Relaxed crystal structures

Nb2VO3 (P4/mmm), relaxed in r2SCAN+U:
{"group": "P4/mmm", "cell": {"a": 4.179, "c": 4.112}, "sites": [["V", "1c", 0.5, 0.5, 0], ["Nb", "2e", 0, 0.5, 0.5], ["O", "2f", 0, 0.5, 0], ["O", "1b", 0, 0, 0.5]]}

Nb7V2O10 (P4/mmm), relaxed in r2SCAN+U:
{"group": "P4/mmm", "cell": {"a": 4.205, "c": 12.719}, "sites": [["V", "2f", 0, 0.5, 0], ["O", "1a", 0, 0, 0], ["O", "1c", 0.5, 0.5, 0], ["Nb", "2h", 0.5, 0.5, 0.1819], ["O", "4i", 0, 0.5, 0.1687], ["Nb", "4i", 0, 0.5, 0.3323], ["O", "2g", 0, 0, 0.3396], ["Nb", "1d", 0.5, 0.5, 0.5], ["O", "2e", 0, 0.5, 0.5]]}

RhVO4 (P2/c), no spin, relaxed in r2SCAN+U:
{"group": "P2/c", "cell": {"a": 4.364, "b": 5.551, "c": 4.894, "beta": 89.7}, "sites": [["Rh", "2f", 0.5, 0.6487, 0.25], ["V", "2e", 0, 0.1603, 0.25], ["O", "4g", 0.2244, 0.1076, 0.9296], ["O", "4g", 0.2538, 0.3765, 0.4079]]}

RhVO4 (P21212), no spin, relaxed in r2SCAN+U:
{"group": "P2_12_12", "cell": {"a": 4.849, "b": 4.412, "c": 5.582}, "sites": [["V", "2a", 0, 0, 0.86], ["Rh", "2b", 0, 0.5, 0.3774], ["O", "4c", 0.6854, 0.2361, 0.8866], ["O", "4c", 0.8448, 0.7549, 0.637]]}

Rh4NbV3O16 (P1), relaxed in r2SCAN+U:
{"group": "P1", "cell": {"a": 6.528, "b": 6.607, "c": 5.855, "alpha": 89.46, "beta": 90.43, "gamma": 90.03}, "sites": [["Rh", "1a", 0.245, 0.249, 0], ["Rh", "1a", 0.752, 0.7493, 0.4974], ["Rh", "1a", 0.7433, 0.2385, 0.751], ["Rh", "1a", 0.2422, 0.7462, 0.2406], ["Nb", "1a", 0.2441, 0.2451, 0.4897], ["V", "1a", 0.7742, 0.7238, 0.9724], ["V", "1a", 0.746, 0.2095, 0.2262], ["V", "1a", 0.2671, 0.7473, 0.7262], ["O", "1a", 0.052, 0.7502, 0.5131], ["O", "1a", 0.9441, 0.2438, 0.0179], ["O", "1a", 0.2423, 0.0427, 0.2558], ["O", "1a", 0.744, 0.9394, 0.7677], ["O", "1a", 0.0476, 0.7445, 0.9784], ["O", "1a", 0.9284, 0.2413, 0.4793], ["O", "1a", 0.2446, 0.0445, 0.741], ["O", "1a", 0.7473, 0.9417, 0.2308], ["O", "1a", 0.2417, 0.4514, 0.2557], ["O", "1a", 0.7482, 0.5408, 0.7568], ["O", "1a", 0.5451, 0.2446, 0.0178], ["O", "1a", 0.4481, 0.749, 0.5055], ["O", "1a", 0.2442, 0.4504, 0.7353], ["O", "1a", 0.7492, 0.5733, 0.221], ["O", "1a", 0.558, 0.2416, 0.4766], ["O", "1a", 0.4275, 0.7443, 0.9702]]}

RhVO4 (P-421m), no spin, relaxed in r2SCAN+U:
{"group": "P-42_1m", "cell": {"a": 4.553, "c": 5.83}, "sites": [["Rh", "2c", 0, 0.5, 0.1309], ["V", "2c", 0, 0.5, 0.6218], ["O", "4e", 0.1908, 0.6908, 0.8591], ["O", "4e", 0.2018, 0.7018, 0.3959]]}

Ca2CoVO6 (P21/c), relaxed in r2SCAN+U:
{"group": "P2_1/n", "cell": {"a": 5.237, "b": 5.268, "c": 7.415, "beta": 89.96}, "sites": [["Ca", "4e", 0.9936, 0.0354, 0.2491], ["Co", "2c", 0, 0.5, 0], ["V", "2b", 0.5, 0, 0], ["O", "4e", 0.064, 0.4902, 0.2528], ["O", "4e", 0.7113, 0.283, 0.0336], ["O", "4e", 0.7167, 0.2879, 0.4672]]}

RhVO4 (Cc), no spin, relaxed in r2SCAN+U:
{"group": "Cc", "cell": {"a": 5.81, "b": 9.256, "c": 5.392, "beta": 121.35}, "sites": [["Rh", "4a", 0, 0.13, 0], ["V", "4a", 0.0452, 0.3704, 0.5446], ["O", "4a", 0.129, 0.2809, 0.2957], ["O", "4a", 0.1713, 0.2229, 0.8018], ["O", "4a", 0.3421, 0.4749, 0.7065], ["O", "4a", 0.3663, 0.0397, 0.1846]]}

CoRh5V6O24 (P1), relaxed in r2SCAN+U:
{"group": "P1", "cell": {"a": 6.567, "b": 6.452, "c": 9.826, "alpha": 108.83, "beta": 108.63, "gamma": 89.91}, "sites": [["Co", "1a", 0.139, 0.8746, 0.0021], ["Rh", "1a", 0.466, 0.2046, 0.6672], ["Rh", "1a", 0.7998, 0.5413, 0.3354], ["Rh", "1a", 0.0346, 0.2953, 0.8314], ["Rh", "1a", 0.37, 0.63, 0.5007], ["Rh", "1a", 0.7029, 0.9639, 0.1641], ["V", "1a", 0.5763, 0.8255, 0.8517], ["V", "1a", 0.9071, 0.147, 0.5154], ["V", "1a", 0.2388, 0.4908, 0.1853], ["V", "1a", 0.9974, 0.7265, 0.6819], ["V", "1a", 0.3244, 0.0587, 0.3313], ["V", "1a", 0.6634, 0.4003, 0.012], ["O", "1a", 0.4276, 0.865, 0.9861], ["O", "1a", 0.7559, 0.2004, 0.6541], ["O", "1a", 0.0901, 0.5355, 0.3235], ["O", "1a", 0.03, 0.5892, 0.8171], ["O", "1a", 0.368, 0.9282, 0.4925], ["O", "1a", 0.6987, 0.2594, 0.1538], ["O", "1a", 0.5539, 0.1037, 0.848], ["O", "1a", 0.8826, 0.4346, 0.5126], ["O", "1a", 0.2187, 0.7718, 0.1876], ["O", "1a", 0.2678, 0.7144, 0.6784], ["O", "1a", 0.5958, 0.049, 0.3398], ["O", "1a", 0.9333, 0.385, 0.0106], ["O", "1a", 0.828, 0.8729, 0.9936], ["O", "1a", 0.1604, 0.207, 0.6608], ["O", "1a", 0.4947, 0.5424, 0.3279], ["O", "1a", 0.0349, 0.9865, 0.8206], ["O", "1a", 0.3705, 0.3158, 0.4918], ["O", "1a", 0.7061, 0.6576, 0.1594], ["O", "1a", 0.2199, 0.1676, 0.1888], ["O", "1a", 0.5557, 0.4841, 0.85], ["O", "1a", 0.8864, 0.8214, 0.5152], ["O", "1a", 0.3061, 0.39, 0.0162], ["O", "1a", 0.6394, 0.7183, 0.6814], ["O", "1a", 0.9723, 0.054, 0.3484]]}
